Relaxed structures from a DFT study of these cases:
- tricarbonyl(cycloheptatriene)molybdenum adsorbed on a full inhibitor layer of acetic acid (bound by AcOH + OH* → C2H3O2* + H2O; 3.4 per nm²) on amorphous SiO2 with 4.1 OH per nm²
- the reaction [C2H3O2]* + Mo(cht)(CO)3 → [C2H3O2]Mo(cht)(CO)2* + CO (Mo(cht)(CO)3 = tricarbonyl(cycloheptatriene)molybdenum) at a full inhibitor layer of acetic acid (bound by AcOH + OH* → C2H3O2* + H2O; 3.4 per nm²) on amorphous SiO2 with 4.1 OH per nm²
- the reaction O-H* + Mo(cht)(CO)3 → O-Mo(CO)3(cht·H)* (Mo(cht)(CO)3 = tricarbonyl(cycloheptatriene)molybdenum) at a full inhibitor layer of acetic acid (bound by AcOH + OH* → C2H3O2* + H2O; 3.4 per nm²) on amorphous SiO2 with 4.1 OH per nm²
- the reaction Mo(cht)(CO)3 → Mo(cht)(CO)2* + CO (Mo(cht)(CO)3 = tricarbonyl(cycloheptatriene)molybdenum) at a full inhibitor layer of acetic acid (bound by AcOH + OH* → C2H3O2* + H2O; 3.4 per nm²) on amorphous SiO2 with 4.1 OH per nm²
- tricarbonyl(cycloheptatriene)molybdenum adsorbed on a full inhibitor layer of acetic acid (bound by AcOH + OH* → C2H3O2* + H2O; 3.4 per nm²), less one molecule per cell, on amorphous SiO2 with 4.1 OH per nm²
- the reaction O-H* + Mo(cht)(CO)3 → O-Mo(CO)3(cht·H)* (Mo(cht)(CO)3 = tricarbonyl(cycloheptatriene)molybdenum) at a full inhibitor layer of acetic acid (bound by AcOH + OH* → C2H3O2* + H2O; 3.4 per nm²), less one molecule per cell, on amorphous SiO2 with 4.1 OH per nm²
- the reaction [C2H3O2]* + Mo(cht)(CO)3 → [C2H3O2]Mo(cht)(CO)2* + CO (Mo(cht)(CO)3 = tricarbonyl(cycloheptatriene)molybdenum) at a full inhibitor layer of acetic acid (bound by AcOH + OH* → C2H3O2* + H2O; 3.4 per nm²), less one molecule per cell, on amorphous SiO2 with 4.1 OH per nm²
- the reaction Mo(cht)(CO)3 → Mo(cht)(CO)2* + CO (Mo(cht)(CO)3 = tricarbonyl(cycloheptatriene)molybdenum) at a full inhibitor layer of acetic acid (bound by AcOH + OH* → C2H3O2* + H2O; 3.4 per nm²), less one molecule per cell, on amorphous SiO2 with 4.1 OH per nm²

They can include metastable forms and reference structures, such as a clean host or a free molecule. Learned potentials proposed many of the starting structures, and made any amorphous part.

A slab (C10H22O65Si29), relaxed in r2SCAN+rVV10 with the first 34 atoms held:
126
Lattice="12.0481 0 0 -0.1842 12.0409 0 0 0 27.5" pbc="T T F"
H 6.495 8.504 6
H 1.397 2.37 6.221
H 5.891 4.253 6.189
H 11.44 11.547 6.235
O 0.269 11.591 6.618
O 0.771 2.226 6.933
O 8.161 3.645 7.092
H 10.633 4.226 7.212
Si 6.606 3.958 7.436
Si 6.571 8.685 7.449
Si 0.771 0.764 7.654
O 7.192 10.182 7.743
H 2.94 4.14 7.884
Si 9.444 3.98 8.027
O 5.941 2.668 8.148
O 7.549 7.546 8.092
O 5.076 8.57 8.086
O 2.237 0.405 8.21
O 6.488 5.182 8.481
O 9.145 0.083 8.704
O 11.695 0.874 8.784
O 9.067 5.368 8.81
O 3.884 10.753 8.875
O 9.703 2.679 8.951
Si 7.654 6.183 8.968
Si 7.948 10.878 9
Si 3.326 0.06 9.347
Si 10.2 1.178 9.301
Si 4.285 9.267 9.312
O 8.806 9.659 9.647
O 2.968 8.441 9.835
O 6.863 11.426 10.101
O 5.329 9.28 10.562
O 2.308 11.819 10.685
Si 3.003 4.295 9.329
O 2.996 5.889 9.476
O 4.473 1.164 9.66
Si 5.353 2.52 9.656
O 4.374 3.749 9.989
O 1.795 3.569 10.133
O 7.306 6.457 10.519
Si 2.842 7.025 10.584
O 6.542 2.645 10.763
O 10.338 1.104 10.908
Si 9.199 9.473 11.215
O 1.409 6.788 11.308
O 10.687 9.989 11.486
O 11.746 3.28 11.574
O 4.133 7.038 11.585
Si 1.319 3.308 11.664
O 9.004 7.962 11.738
Si 7.108 11.484 11.711
O 9.049 3.177 11.766
Si 10.465 2.371 11.924
Si 4.971 8.405 11.922
Si 7.602 2.463 11.965
Si 7.663 7.078 11.959
Si 1.998 0.286 12.134
O 7.907 0.881 12.071
O 8.192 10.374 12.091
O 1.971 1.918 12.215
O 0.306 11.815 12.296
O 6.407 7.958 12.523
O 1.759 4.571 12.607
O 5.878 11.263 12.746
Si 1.22 6.101 12.78
Si 11.424 10.611 12.781
O 4.005 9.244 12.904
O 7.964 5.923 13.037
O 2.757 11.593 13.225
O 10.738 1.827 13.42
O 7.055 2.861 13.446
O 11.753 6.071 13.387
O 0.24 9.375 13.355
O 1.958 7.221 13.713
O 10.343 11.248 13.842
Si 3.35 10.284 13.968
H 5.597 4.797 14.092
H 5.122 6.471 14.314
Si 10.232 0.695 14.436
Si 1.153 8.488 14.357
Si 5.888 11.376 14.384
Si 8.542 5.716 14.528
O 9.189 4.244 14.612
O 6.129 0.876 14.809
O 8.701 1.066 14.792
Si 7.335 1.937 14.76
C 5.2 5.506 14.821
Si 11.282 6.519 14.886
O 9.701 6.823 14.852
O 2.279 9.5 14.906
O 7.158 10.476 14.932
O 4.527 10.757 14.958
O 0.973 0.257 15.226
H 4.216 5.193 15.162
O 0.082 7.819 15.391
H 9.4 3.907 15.512
O 1.568 4.917 15.481
O 7.417 5.991 15.679
H 9.439 9.585 15.72
O 10.952 0.755 15.929
O 11.479 5.319 16.015
C 6.126 5.639 15.985
C 0.186 0.365 16.132
O 7.168 2.827 16.124
C 0.611 4.673 16.174
C 7.601 10.536 16.222
H 8.234 8.523 16.41
C 8.664 9.524 16.485
O 7.158 11.324 17.017
O 9.168 3.193 17.068
O 5.823 5.512 17.137
C 7.984 2.964 17.195
H 11.718 3.046 17.154
H 1.47 3.077 17.275
C 0.558 3.668 17.272
H 9.078 9.672 17.479
C 0.471 0.066 17.567
H 1.359 12.031 17.723
H 11.867 11.151 17.813
H 0.025 0.818 18.216
H 0.448 4.19 18.225
H 6.802 1.848 18.53
C 7.261 2.838 18.483
H 6.46 3.579 18.499
H 7.942 2.988 19.315

A slab (C10H22O65Si29), relaxed in r2SCAN+rVV10 with the first 34 atoms held:
126
Lattice="12.0481 0 0 -0.1842 12.0409 0 0 0 27.5" pbc="T T F"
H 6.495 8.504 6
H 1.397 2.37 6.221
H 5.891 4.253 6.189
H 11.44 11.547 6.235
O 0.269 11.591 6.618
O 0.771 2.226 6.933
O 8.161 3.645 7.092
H 10.633 4.226 7.212
Si 6.606 3.958 7.436
Si 6.571 8.685 7.449
Si 0.771 0.764 7.654
O 7.192 10.182 7.743
H 2.94 4.14 7.884
Si 9.444 3.98 8.027
O 5.941 2.668 8.148
O 7.549 7.546 8.092
O 5.076 8.57 8.086
O 2.237 0.405 8.21
O 6.488 5.182 8.481
O 9.145 0.083 8.704
O 11.695 0.874 8.784
O 9.067 5.368 8.81
O 3.884 10.753 8.875
O 9.703 2.679 8.951
Si 7.654 6.183 8.968
Si 7.948 10.878 9
Si 3.326 0.06 9.347
Si 10.2 1.178 9.301
Si 4.285 9.267 9.312
O 8.806 9.659 9.647
O 2.968 8.441 9.835
O 6.863 11.426 10.101
O 5.329 9.28 10.562
O 2.308 11.819 10.685
Si 3.002 4.296 9.329
O 2.995 5.89 9.477
O 4.473 1.164 9.66
Si 5.352 2.521 9.655
O 4.373 3.75 9.988
O 1.795 3.57 10.133
O 7.309 6.459 10.517
Si 2.841 7.026 10.585
O 6.542 2.651 10.76
O 10.334 1.104 10.909
Si 9.202 9.483 11.214
O 1.405 6.79 11.305
O 10.689 10.002 11.485
O 11.745 3.279 11.569
O 4.132 7.038 11.586
Si 1.319 3.307 11.663
O 9.013 7.971 11.734
Si 7.105 11.488 11.711
O 9.049 3.18 11.765
Si 10.463 2.373 11.922
Si 4.975 8.402 11.927
Si 7.599 2.472 11.965
Si 7.676 7.082 11.952
Si 2.002 0.285 12.137
O 7.896 0.889 12.077
O 8.196 10.383 12.09
O 1.972 1.919 12.215
O 0.308 11.819 12.306
O 6.413 7.946 12.52
O 1.753 4.573 12.608
O 5.874 11.26 12.741
Si 1.21 6.102 12.776
Si 11.42 10.619 12.786
O 4.007 9.244 12.904
O 7.999 5.92 13.016
O 2.757 11.589 13.227
O 10.737 1.835 13.42
O 7.052 2.884 13.444
O 11.746 6.067 13.391
O 0.224 9.376 13.366
O 1.947 7.221 13.712
H 5.422 5.294 13.802
O 10.337 11.259 13.844
Si 3.355 10.279 13.973
Si 10.223 0.706 14.435
Si 1.146 8.49 14.36
Si 5.884 11.381 14.38
Si 8.533 5.711 14.524
Si 7.323 1.95 14.749
O 9.178 4.242 14.655
H 4.106 6.156 14.658
O 6.118 0.889 14.786
O 8.694 1.087 14.791
C 5.057 5.641 14.771
Si 11.279 6.514 14.893
O 9.697 6.808 14.874
O 2.273 9.501 14.904
O 7.169 10.506 14.924
O 4.524 10.77 14.959
O 0.966 0.269 15.252
H 4.925 4.751 15.39
C 6.064 6.539 15.409
O 0.081 7.813 15.397
O 1.579 4.901 15.5
H 9.377 3.919 15.561
O 7.304 5.949 15.568
H 9.415 9.568 15.711
O 5.868 7.646 15.818
O 10.938 0.771 15.93
O 11.486 5.312 16.019
C 0.168 0.381 16.147
O 7.155 2.81 16.137
C 0.613 4.661 16.181
C 7.591 10.545 16.217
H 8.184 8.543 16.425
C 8.647 9.531 16.484
O 7.135 11.325 17.017
O 9.136 3.191 17.114
C 7.968 2.883 17.209
H 1.426 3.014 17.246
H 11.673 3.084 17.208
C 0.55 3.655 17.281
H 9.072 9.685 17.472
C 0.437 0.084 17.586
H 1.506 0.005 17.754
H 11.828 11.166 17.818
H -0.013 0.835 18.233
H 0.52 4.184 18.237
H 7.028 1.491 18.458
C 7.27 2.557 18.482
H 6.328 3.102 18.537
H 7.903 2.782 19.334

A slab (C20H30MoO68Si29), relaxed in r2SCAN+rVV10 with the first 34 atoms held:
148
Lattice="12.0481 0 0 -0.1842 12.0409 0 0 0 30" pbc="T T F"
H 6.495 8.504 6
H 1.397 2.37 6.221
H 5.891 4.253 6.189
H 11.44 11.547 6.236
O 0.269 11.591 6.618
O 0.771 2.226 6.933
O 8.161 3.645 7.092
H 10.633 4.226 7.212
Si 6.606 3.958 7.436
Si 6.571 8.685 7.449
Si 0.771 0.764 7.654
O 7.192 10.182 7.744
H 2.94 4.14 7.884
Si 9.444 3.98 8.027
O 5.941 2.668 8.148
O 7.549 7.546 8.092
O 5.076 8.57 8.086
O 2.237 0.405 8.21
O 6.488 5.182 8.481
O 9.145 0.083 8.704
O 11.695 0.874 8.784
O 9.067 5.368 8.81
O 3.884 10.753 8.875
O 9.703 2.679 8.951
Si 7.654 6.183 8.968
Si 7.948 10.878 9.001
Si 3.326 0.06 9.346
Si 10.2 1.178 9.301
Si 4.285 9.267 9.312
O 8.806 9.659 9.647
O 2.968 8.441 9.835
O 6.863 11.426 10.101
O 5.329 9.28 10.562
O 2.308 11.819 10.685
Si 3.003 4.299 9.328
O 2.997 5.894 9.472
O 4.47 1.165 9.662
Si 5.353 2.521 9.657
O 4.373 3.75 9.987
O 1.793 3.58 10.132
O 7.304 6.468 10.518
Si 2.845 7.025 10.585
O 6.543 2.649 10.761
O 10.343 1.107 10.907
Si 9.209 9.472 11.212
O 1.419 6.792 11.319
O 10.703 9.99 11.469
O 11.748 3.29 11.572
O 4.139 7.035 11.583
Si 1.32 3.322 11.664
O 9 7.966 11.745
Si 7.119 11.481 11.708
O 9.048 3.178 11.764
Si 10.466 2.378 11.921
Si 4.962 8.409 11.92
Si 7.6 2.465 11.967
Si 7.655 7.083 11.964
Si 2.005 0.301 12.131
O 7.904 0.882 12.063
O 8.217 10.386 12.088
O 1.978 1.93 12.208
O 0.312 11.842 12.336
O 6.399 7.971 12.528
O 1.771 4.577 12.612
O 5.895 11.225 12.738
Si 1.233 6.108 12.794
Si 11.427 10.615 12.769
O 3.949 9.248 12.867
O 7.939 5.918 13.036
O 0.283 9.394 13.312
O 2.743 11.623 13.26
O 10.753 1.825 13.408
O 7.049 2.853 13.446
O 11.761 6.069 13.38
O 1.964 7.242 13.725
O 10.34 11.236 13.827
Si 3.359 10.296 13.956
H 5.562 4.74 14.186
H 5.129 6.434 14.322
Si 10.248 0.69 14.419
Si 1.137 8.501 14.351
Si 5.928 11.341 14.378
Si 8.528 5.701 14.525
O 9.185 4.232 14.607
O 6.149 0.841 14.785
O 8.715 1.064 14.765
Si 7.337 1.92 14.757
O 9.69 6.81 14.819
C 5.188 5.497 14.88
Si 11.267 6.516 14.873
O 2.265 9.534 14.927
O 7.188 10.442 14.938
O 4.571 10.69 14.926
H 4.202 5.221 15.246
O 0.038 7.845 15.349
H 9.387 3.883 15.505
O 1.583 4.988 15.483
O 7.423 5.982 15.688
H 9.451 9.432 15.68
O 11.074 0.804 15.822
O 11.487 5.336 16.016
C 6.129 5.667 16.027
O 7.16 2.814 16.112
C 0.644 4.731 16.198
C 7.705 10.531 16.202
O 0.309 11.222 16.278
H 8.195 8.482 16.435
H 2.502 7.511 16.526
C 8.696 9.452 16.467
C 11.448 11.95 16.664
O 3.93 0.788 17.015
H 4.446 8.88 17.038
O 7.374 11.397 16.97
O 9.162 3.136 17.059
C 3.047 11.893 17.072
C 7.973 2.93 17.191
O 5.841 5.597 17.187
H 1.527 3.15 17.304
H 11.77 3.191 17.334
C 0.64 3.778 17.34
H 9.153 9.588 17.442
Mo 2.025 10.296 17.363
C 2.51 8.009 17.493
H 0.534 7.383 17.774
C 3.638 8.849 17.761
H 10.04 0.221 18.028
C 10.919 12.023 18.047
H 0.648 4.358 18.268
C 9.719 6.482 18.325
C 1.363 7.88 18.267
H 6.685 1.878 18.485
C 7.24 2.818 18.473
H 6.505 3.626 18.512
H 11.619 0.775 18.599
H 11.114 11.088 18.569
C 3.667 9.681 18.907
H 4.489 10.394 18.903
O 9.651 5.599 19.021
C 1.593 11.02 19.077
H 7.927 2.888 19.31
C 1.209 8.017 19.704
H 0.272 7.622 20.087
O 1.342 11.471 20.119
C 3.359 9.217 20.322
C 2.06 8.535 20.601
H 4.188 8.556 20.616
H 3.434 10.076 20.997
H 1.764 8.514 21.645

A slab (C19H30MoO67Si29), relaxed in r2SCAN+rVV10 with the first 34 atoms held:
146
Lattice="12.0481 0 0 -0.1842 12.0409 0 0 0 30" pbc="T T F"
H 6.495 8.504 6
H 1.397 2.37 6.221
H 5.891 4.253 6.189
H 11.44 11.547 6.236
O 0.269 11.591 6.618
O 0.771 2.226 6.933
O 8.161 3.645 7.092
H 10.633 4.226 7.212
Si 6.606 3.958 7.436
Si 6.571 8.685 7.449
Si 0.771 0.764 7.654
O 7.192 10.182 7.744
H 2.94 4.14 7.884
Si 9.444 3.98 8.027
O 5.941 2.668 8.148
O 7.549 7.546 8.092
O 5.076 8.57 8.086
O 2.237 0.405 8.21
O 6.488 5.182 8.481
O 9.145 0.083 8.704
O 11.695 0.874 8.784
O 9.067 5.368 8.81
O 3.884 10.753 8.875
O 9.703 2.679 8.951
Si 7.654 6.183 8.968
Si 7.948 10.878 9.001
Si 3.326 0.06 9.346
Si 10.2 1.178 9.301
Si 4.285 9.267 9.312
O 8.806 9.659 9.647
O 2.968 8.441 9.835
O 6.863 11.426 10.101
O 5.329 9.28 10.562
O 2.308 11.819 10.685
Si 3.003 4.299 9.328
O 2.996 5.893 9.473
O 4.47 1.165 9.662
Si 5.353 2.521 9.657
O 4.373 3.75 9.987
O 1.793 3.58 10.131
O 7.306 6.467 10.518
Si 2.845 7.025 10.586
O 6.542 2.647 10.76
O 10.342 1.107 10.907
Si 9.21 9.473 11.212
O 1.418 6.794 11.319
O 10.702 9.995 11.469
O 11.747 3.289 11.571
O 4.139 7.034 11.582
Si 1.319 3.323 11.663
O 9.003 7.967 11.744
Si 7.119 11.48 11.708
O 9.046 3.179 11.763
Si 10.464 2.379 11.92
Si 4.964 8.408 11.92
Si 7.599 2.464 11.967
Si 7.659 7.083 11.964
Si 2.006 0.302 12.132
O 7.904 0.882 12.067
O 8.218 10.385 12.088
O 1.978 1.931 12.207
O 0.313 11.843 12.342
O 6.4 7.969 12.527
O 1.766 4.579 12.611
O 5.895 11.221 12.736
Si 1.228 6.11 12.793
Si 11.424 10.619 12.772
O 3.949 9.246 12.866
O 7.95 5.92 13.036
O 0.272 9.394 13.32
O 2.746 11.624 13.258
O 10.746 1.831 13.41
O 7.05 2.853 13.445
O 11.755 6.073 13.378
O 1.959 7.245 13.723
O 10.336 11.242 13.829
Si 3.359 10.295 13.954
H 5.558 4.737 14.163
H 5.115 6.428 14.288
Si 10.245 0.695 14.424
Si 1.132 8.502 14.353
Si 5.929 11.338 14.376
Si 8.518 5.71 14.535
O 9.164 4.237 14.635
O 6.149 0.838 14.779
O 8.714 1.069 14.781
Si 7.333 1.923 14.758
C 5.174 5.494 14.85
O 9.687 6.812 14.836
Si 11.265 6.513 14.876
O 2.262 9.537 14.923
O 7.193 10.441 14.934
O 4.572 10.687 14.923
H 4.187 5.213 15.208
O 0.038 7.841 15.355
H 9.363 3.9 15.537
O 1.579 4.988 15.472
O 7.397 6.011 15.676
H 9.475 9.498 15.71
O 11.078 0.815 15.822
O 11.485 5.33 16.014
C 6.103 5.672 16.005
O 7.138 2.818 16.109
C 0.641 4.724 16.186
C 7.68 10.527 16.211
O 0.305 11.225 16.289
H 8.235 8.494 16.423
H 2.508 7.515 16.515
C 8.703 9.479 16.481
C 11.469 11.984 16.676
O 3.909 0.82 16.978
H 4.456 8.898 16.965
O 7.3 11.367 16.986
C 3.04 11.915 17.047
O 9.116 3.15 17.101
C 7.927 2.934 17.206
O 5.808 5.592 17.161
H 1.531 3.132 17.272
H 11.774 3.163 17.297
C 0.641 3.755 17.315
Mo 2.041 10.305 17.353
C 2.54 8.017 17.479
H 9.133 9.622 17.468
C 3.67 8.866 17.712
H 0.58 7.377 17.821
C 11.182 0.08 18.075
H 10.149 0.423 18.095
H 0.641 4.321 18.251
C 1.419 7.883 18.287
H 6.604 1.872 18.458
C 7.164 2.809 18.469
H 6.432 3.62 18.501
H 11.798 0.817 18.601
H 11.123 11.176 18.601
H 4.549 10.419 18.82
C 3.732 9.703 18.852
C 1.631 11.015 19.077
H 7.831 2.865 19.324
C 1.311 8.021 19.728
H 0.392 7.615 20.142
O 1.396 11.458 20.128
C 3.466 9.246 20.278
C 2.186 8.548 20.596
H 4.312 8.599 20.557
H 3.547 10.112 20.943
H 1.925 8.521 21.649

A slab (C20H30MoO68Si29), relaxed in r2SCAN+rVV10 with the first 34 atoms held:
148
Lattice="12.0481 0 0 -0.1842 12.0409 0 0 0 30" pbc="T T F"
H 6.495 8.504 6
H 1.397 2.37 6.221
H 5.891 4.253 6.189
H 11.44 11.547 6.236
O 0.269 11.591 6.618
O 0.771 2.226 6.933
O 8.161 3.645 7.092
H 10.633 4.226 7.212
Si 6.606 3.958 7.436
Si 6.571 8.685 7.449
Si 0.771 0.764 7.654
O 7.192 10.182 7.744
H 2.94 4.14 7.884
Si 9.444 3.98 8.027
O 5.941 2.668 8.148
O 7.549 7.546 8.092
O 5.076 8.57 8.086
O 2.237 0.405 8.21
O 6.488 5.182 8.481
O 9.145 0.083 8.704
O 11.695 0.874 8.784
O 9.067 5.368 8.81
O 3.884 10.753 8.875
O 9.703 2.679 8.951
Si 7.654 6.183 8.968
Si 7.948 10.878 9.001
Si 3.326 0.06 9.346
Si 10.2 1.178 9.301
Si 4.285 9.267 9.312
O 8.806 9.659 9.647
O 2.968 8.441 9.835
O 6.863 11.426 10.101
O 5.329 9.28 10.562
O 2.308 11.819 10.685
Si 3.005 4.301 9.332
O 2.998 5.895 9.477
O 4.472 1.165 9.658
Si 5.353 2.52 9.656
O 4.377 3.751 9.987
O 1.799 3.589 10.148
O 7.303 6.457 10.519
Si 2.839 7.026 10.59
O 6.545 2.64 10.759
O 10.339 1.106 10.908
Si 9.199 9.474 11.216
O 1.41 6.785 11.321
O 10.685 9.991 11.493
O 11.744 3.288 11.569
O 4.132 7.041 11.589
Si 1.316 3.316 11.675
O 9.004 7.961 11.735
Si 7.108 11.483 11.708
O 9.05 3.179 11.765
Si 10.467 2.375 11.923
Si 4.97 8.408 11.923
Si 7.606 2.458 11.961
Si 7.663 7.08 11.957
Si 1.995 0.29 12.133
O 7.913 0.877 12.071
O 8.188 10.369 12.091
O 1.964 1.921 12.211
O 0.303 11.819 12.29
O 6.405 7.956 12.524
O 1.743 4.572 12.638
O 5.868 11.263 12.729
Si 1.208 6.106 12.797
Si 11.422 10.619 12.787
O 4.002 9.246 12.904
O 7.964 5.923 13.035
O 2.752 11.595 13.226
O 10.742 1.839 13.42
O 7.057 2.855 13.439
O 11.744 6.078 13.414
O 0.243 9.385 13.361
O 1.95 7.221 13.732
O 10.342 11.263 13.843
H 5.709 4.607 14.011
H 5.132 6.262 14.045
Si 3.346 10.286 13.968
Si 10.24 0.71 14.443
Si 1.146 8.495 14.37
Si 5.892 11.368 14.366
Si 8.526 5.739 14.535
C 5.238 5.356 14.647
O 9.143 4.265 14.681
O 6.141 0.864 14.797
O 8.708 1.08 14.799
Si 7.335 1.94 14.76
Si 11.263 6.537 14.911
O 9.68 6.844 14.855
O 2.283 9.499 14.912
O 7.164 10.456 14.888
H 4.253 5.026 14.967
O 4.529 10.762 14.95
O 0.963 0.226 15.213
C 3.496 2.302 15.301
O 0.069 7.837 15.402
H 9.322 3.951 15.602
O 7.347 6.053 15.648
O 1.566 4.969 15.67
H 9.491 9.638 15.654
C 6.072 5.679 15.835
O 10.965 0.784 15.931
O 11.44 5.352 16.049
C 0.196 0.381 16.132
O 7.163 2.836 16.112
C 7.633 10.53 16.167
C 0.575 4.756 16.327
O 3.375 2.006 16.382
H 8.318 8.545 16.357
C 8.724 9.556 16.425
H 5.021 9.217 16.924
O 5.606 5.686 16.963
H 3.515 7.412 17.021
O 7.172 11.312 16.961
O 9.116 3.231 17.132
C 7.977 2.831 17.213
H 11.691 3.152 17.345
H 9.137 9.704 17.417
C 0.469 3.848 17.503
C 0.504 0.125 17.568
H 1.579 0.095 17.717
H 1.408 3.327 17.666
H -0.101 11.191 17.832
C 4.824 8.798 17.904
C 3.926 7.76 17.967
H 0.03 0.864 18.211
H 7.144 1.229 18.253
C 7.313 2.297 18.421
H 0.201 4.437 18.382
H 6.338 2.768 18.539
C 7.831 6.987 18.644
O 8.981 7.158 18.608
H 6.088 10.265 18.77
H 2.803 6.197 18.906
Mo 5.911 6.691 18.883
C 3.564 6.946 19.089
C 5.351 9.538 19.105
H 7.921 2.463 19.303
H 4.543 10.099 19.596
C 6.6 5.236 19.935
C 6.01 8.584 20.084
C 4.15 6.932 20.373
H 6.934 8.929 20.535
O 7.02 4.407 20.642
C 5.279 7.652 20.845
H 3.77 6.167 21.042
H 5.687 7.312 21.791

A slab (C19H30MoO67Si29), relaxed in r2SCAN+rVV10 with the first 34 atoms held:
146
Lattice="12.0481 0 0 -0.1842 12.0409 0 0 0 30" pbc="T T F"
H 6.495 8.504 6
H 1.397 2.37 6.221
H 5.891 4.253 6.189
H 11.44 11.547 6.236
O 0.269 11.591 6.618
O 0.771 2.226 6.933
O 8.161 3.645 7.092
H 10.633 4.226 7.212
Si 6.606 3.958 7.436
Si 6.571 8.685 7.449
Si 0.771 0.764 7.654
O 7.192 10.182 7.744
H 2.94 4.14 7.884
Si 9.444 3.98 8.027
O 5.941 2.668 8.148
O 7.549 7.546 8.092
O 5.076 8.57 8.086
O 2.237 0.405 8.21
O 6.488 5.182 8.481
O 9.145 0.083 8.704
O 11.695 0.874 8.784
O 9.067 5.368 8.81
O 3.884 10.753 8.875
O 9.703 2.679 8.951
Si 7.654 6.183 8.968
Si 7.948 10.878 9.001
Si 3.326 0.06 9.346
Si 10.2 1.178 9.301
Si 4.285 9.267 9.312
O 8.806 9.659 9.647
O 2.968 8.441 9.835
O 6.863 11.426 10.101
O 5.329 9.28 10.562
O 2.308 11.819 10.685
Si 3.005 4.299 9.33
O 2.998 5.893 9.476
O 4.472 1.165 9.659
Si 5.353 2.52 9.655
O 4.377 3.751 9.988
O 1.8 3.58 10.141
O 7.306 6.455 10.521
Si 2.839 7.026 10.587
O 6.547 2.644 10.755
O 10.338 1.107 10.908
Si 9.198 9.475 11.217
O 1.408 6.785 11.314
O 10.685 9.991 11.493
O 11.746 3.286 11.566
O 4.13 7.039 11.588
Si 1.319 3.314 11.67
O 9.001 7.964 11.739
Si 7.107 11.487 11.708
O 9.051 3.181 11.767
Si 10.468 2.376 11.922
Si 4.968 8.407 11.923
Si 7.604 2.464 11.959
Si 7.661 7.08 11.96
Si 1.998 0.289 12.135
O 7.91 0.882 12.068
O 8.187 10.373 12.091
O 1.972 1.921 12.215
O 0.305 11.82 12.294
O 6.402 7.955 12.526
O 1.75 4.573 12.624
O 5.865 11.27 12.726
Si 1.212 6.106 12.791
Si 11.42 10.621 12.788
O 4.001 9.246 12.902
O 7.962 5.927 13.043
O 2.754 11.595 13.229
O 10.746 1.842 13.419
O 7.046 2.866 13.433
O 11.749 6.078 13.406
O 0.236 9.388 13.369
O 1.954 7.228 13.719
O 10.335 11.267 13.837
Si 3.349 10.285 13.969
H 5.733 4.679 14.079
H 4.958 6.242 14.272
Si 10.229 0.714 14.436
Si 1.149 8.495 14.367
Si 5.888 11.381 14.363
Si 8.535 5.745 14.538
O 9.138 4.265 14.684
O 6.122 0.878 14.79
O 8.696 1.091 14.775
Si 7.322 1.949 14.754
C 5.232 5.323 14.8
Si 11.276 6.53 14.908
O 9.695 6.843 14.851
O 2.285 9.499 14.912
O 7.165 10.475 14.885
O 4.536 10.753 14.951
H 4.323 4.859 15.177
O 0.951 0.215 15.25
O 0.082 7.829 15.403
H 9.325 3.949 15.601
O 1.569 4.952 15.574
H 9.468 9.551 15.589
O 7.376 6.081 15.664
O 10.939 0.778 15.93
C 6.123 5.689 15.933
O 11.457 5.329 16.029
O 7.164 2.842 16.111
C 7.687 10.571 16.14
C 0.164 0.362 16.151
C 0.594 4.711 16.245
H 8.264 8.56 16.385
C 8.732 9.547 16.393
O 7.302 11.404 16.923
O 9.124 3.206 17.127
O 5.723 5.72 17.087
H 5.343 9.298 17.102
C 7.98 2.82 17.209
H 11.686 3.114 17.263
H 3.745 7.59 17.341
H 1.434 3.161 17.428
C 0.52 3.745 17.377
H 9.197 9.709 17.36
C 0.432 0.084 17.592
H 1.502 0.042 17.772
H 11.86 11.15 17.831
C 5.212 8.888 18.097
H 11.993 0.818 18.232
H 7.052 1.252 18.228
C 4.262 7.907 18.244
H 0.379 4.303 18.305
C 7.309 2.297 18.418
O 9.305 7.022 18.41
H 6.377 2.843 18.574
C 8.157 6.906 18.56
H 6.616 10.29 18.856
Mo 6.254 6.716 18.974
C 5.881 9.591 19.25
H 7.947 2.395 19.287
H 3.131 6.421 19.294
C 3.955 7.117 19.398
H 5.146 10.18 19.817
C 6.954 5.228 19.971
C 6.579 8.594 20.157
H 7.562 8.882 20.515
C 4.657 7.061 20.622
O 7.391 4.389 20.655
C 5.87 7.703 20.985
H 4.292 6.322 21.326
H 6.345 7.332 21.887
